Crystal record: Ag2Sb2O7 (C2/m)

Ag2Sb2O7 was modelled from Ag2P2O7 (C2/m; itself a constructed crystal) by replacing P by Sb.

We optimised the atoms and lattice with plane-wave r2SCAN, keeping the symmetry. For comparison we relaxed it with the hybrid HSE06, PBEsol and the machine-learned potential MACE-MPA-0.

Computing times, on virtual CPUs of a shared Intel Xeon server
Method | k-points | One run
r2SCAN | 6×6×7 | 2.8 min on 1 CPU
PBEsol | 6×6×7 | 1.8 min on 1 CPU
r2SCAN+rVV10 | 6×6×7 | 1.7 min on 1 CPU
HISS | 6×6×7 | 2.3 min on 6 CPUs
HSE06 | 6×6×7 | 2.1 min on 8 CPUs
MACE-MPA-0 | n/a | under 1 s on 1 CPU
One run is the wall time to compute the 11-atom cell from scratch, at fixed geometry with those k-points, plus any analysis of its bands, orbitals and charges, which differs between methods.

The cell's proportions changed by 49% as it relaxed. HSE06 tends to make a metal's bands too wide and its moments too large, so a GGA is often nearer to measurement. The density of states is a broadened average over interpolated bands, and can be 20% or more from the value at the Fermi level itself.

Property | r2SCAN | HSE06 | PBEsol | MACE-MPA-0
Formation energy (eV/atom) | −0.815 | −0.609 | −0.740 | −0.905
Volume per atom (Å³) | 14.75 | 15.31 | 14.87 | 16.14
Density of states within 0.4 eV of E_F (states/eV per atom) | 0.30 | 0.20 | 0.31 | n/a
Highest phonon at Γ (cm⁻¹) | 810 | n/a | 784 | 754

It has no band gap in r2SCAN, and the states at the Fermi level are mainly O p and Ag d. It has none in HISS or HSE06 either.

At 0 K, r2SCAN finds no imaginary vibration at the zone centre, though PBEsol finds it unstable against strain.

The crystal is monoclinic (C2/m). Its primitive cell in extended XYZ format, in Å:
11
Lattice="-0.7251 -4.3739 -3.2514 -0.7251 4.3739 -3.2514 5.4912 0 -0.9546" pbc="T T T"
O 2.746 0 -0.477
O 3.274 0 -3.423
O 0.767 0 -4.035
O 0.868 1.639 -1.866
O 3.174 -1.639 -5.591
O 3.174 1.639 -5.591
O 0.868 -1.639 -1.866
Sb 1.812 0 -2.162
Sb 2.23 0 -5.296
Ag -0.725 -1.841 -3.251
Ag -0.725 1.841 -3.251